Relaxed structures from a DFT study of rock-salt MgO with 2 Be for Mg in 16 formula units; one quasi-random cell, (001) film clamped to the lattice of TiN

They can include metastable forms, forms that only their symmetry keeps from distorting, and reference structures, such as a clean host or a free molecule. Many lattices were held, and may come from another functional. Learned potentials proposed many of the starting structures, and made any amorphous part.

A crystal, started in the rock salt structure (2 Be, 14 Mg and 16 O atoms), loosely relaxed in PBEsol while clamped as a (001) film:
32
Lattice="4.2502 4.1719 4.1576 4.1718 4.221 -4.1946 -4.2551 4.2259 -4.1996" pbc="T T T"
Mg -0.096 6.408 -6.328
O 2.103 8.413 -4.402
Mg 2.103 10.536 -4.335
O -2.076 4.375 -4.234
O -0.173 6.293 -4.184
Mg 2.095 6.305 -4.195
O 4.14 6.34 -4.229
Be -1.769 5.89 -3.782
O -2.06 6.354 -2.271
O 2.105 10.528 -2.307
Mg 4.26 6.282 -2.192
O 2.081 6.377 -2.159
O 0.022 8.448 -2.182
Mg 2.133 8.492 -2.169
O 4.235 8.456 -2.168
O -2.082 2.3 -2.093
O -0.126 4.196 -2.099
Mg 2.116 4.188 -2.092
O 4.141 4.228 -2.131
Mg 0.031 6.363 -2.099
Be -1.736 3.869 -1.776
Mg 4.182 4.229 -0.096
O 4.252 6.335 -0.092
O 0.038 6.36 -0.073
Mg 4.261 8.369 -0.091
O 6.312 8.433 -0.105
Mg 0.069 0.071 0.019
Mg 0.129 4.181 -0.008
O 2.132 4.371 -0.043
Mg 2.145 6.401 -0.049
Mg 2.172 4.221 1.984
Mg 4.358 6.265 2.069

A crystal, started in the rock salt structure (2 Be, 14 Mg and 16 O atoms), relaxed in PBEsol while clamped as a (001) film:
32
Lattice="4.2135 4.1749 4.1567 4.2085 4.218 -4.1937 -4.2185 4.2229 -4.1987" pbc="T T T"
O 2.033 6.503 -6.295
O 0.125 8.405 -6.307
Be 1.732 8.082 -5.991
O 2.035 8.394 -4.415
Mg 2.113 10.517 -4.349
O -2.075 4.354 -4.235
O -0.177 6.279 -4.194
Mg 2.122 6.295 -4.21
O 4.15 6.325 -4.239
Be -1.763 5.862 -3.781
O -2.075 6.332 -2.279
O 2.121 10.51 -2.322
Mg 4.252 6.329 -2.203
O 2.122 6.368 -2.17
O 4.222 8.426 -2.19
Mg 2.11 8.476 -2.176
Mg 4.119 10.472 -2.185
Mg 0.077 2.17 -2.097
O 0.1 4.22 -2.146
Mg 2.128 4.172 -2.1
Mg 0.041 6.288 -2.111
Mg 0.075 4.17 -0.106
O 2.126 4.363 -0.051
O 0.006 6.344 -0.086
O 4.221 6.326 -0.1
Mg 2.117 6.392 -0.057
O 6.336 8.421 -0.12
Mg 0.043 0.061 -0.047
Mg 4.125 4.221 -0.014
Mg 4.253 8.359 -0.045
Mg 2.117 4.205 1.974
O 4.228 4.224 2.024

A crystal, started in the rock salt structure (2 Be, 14 Mg and 16 O atoms), relaxed in r2SCAN+rVV10 while clamped as a (001) film:
32
Lattice="4.2349 4.1927 4.1097 4.2304 4.2402 -4.149 -4.2393 4.2446 -4.1535" pbc="T T T"
O 2.026 6.537 -6.225
O 0.117 8.444 -6.239
Be 1.702 8.091 -5.911
O 2.035 8.435 -4.367
Mg 2.129 10.567 -4.313
O -2.082 4.376 -4.185
Mg 2.14 6.322 -4.165
O 4.153 6.36 -4.198
O -0.175 6.301 -4.148
Be -1.745 5.864 -3.722
O 2.134 10.558 -2.298
Mg 4.273 6.369 -2.183
Mg 2.119 8.519 -2.163
O 4.243 8.468 -2.172
Mg 4.128 10.514 -2.165
Mg 0.092 2.186 -2.078
O 0.125 4.243 -2.126
Mg 2.141 4.189 -2.084
Mg 0.055 6.322 -2.09
O 2.132 6.41 -2.146
Mg 0.084 4.191 -0.109
O 2.141 4.403 -0.053
O 0.004 6.376 -0.087
Mg 2.128 6.426 -0.058
O 4.244 6.361 -0.1
Mg 4.283 8.394 -0.052
O 6.372 8.462 -0.121
Mg 0.044 0.066 -0.048
Mg 4.136 4.251 -0.013
O 2.156 2.137 1.895
Mg 2.129 4.223 1.95
O 4.252 4.248 2

A crystal, started in the rock salt structure (2 Be, 14 Mg and 16 O atoms), relaxed in LDA while clamped as a (001) film:
32
Lattice="4.1796 4.1475 4.097 4.1738 4.1892 -4.1305 -4.1848 4.1945 -4.1358" pbc="T T T"
O 2.016 6.457 -6.201
O 0.123 8.348 -6.213
Be 1.725 8.03 -5.914
O 2.021 8.338 -4.345
Mg 2.096 10.446 -4.282
O -2.059 4.321 -4.162
O 4.114 6.281 -4.174
O -0.173 6.237 -4.134
Mg 2.103 6.253 -4.148
Be -1.752 5.829 -3.735
O 2.102 10.438 -2.273
O -2.06 6.295 -2.243
Mg 4.216 6.287 -2.166
O 4.186 8.369 -2.152
Mg 0.076 2.154 -2.068
Mg 2.11 4.143 -2.071
O 0.097 4.192 -2.114
Mg 0.039 6.247 -2.08
O 2.103 6.326 -2.133
Mg 2.092 8.418 -2.146
Mg 4.086 10.402 -2.147
Mg 0.072 4.143 -0.101
O 0.004 6.301 -0.079
Mg 2.099 6.348 -0.054
O 4.187 6.283 -0.093
O 6.285 8.364 -0.111
Mg 0.042 0.06 -0.044
Mg 4.093 4.193 -0.015
O 2.109 4.335 -0.049
Mg 4.215 8.303 -0.043
Mg 2.1 4.178 1.949
O 4.195 4.194 1.997
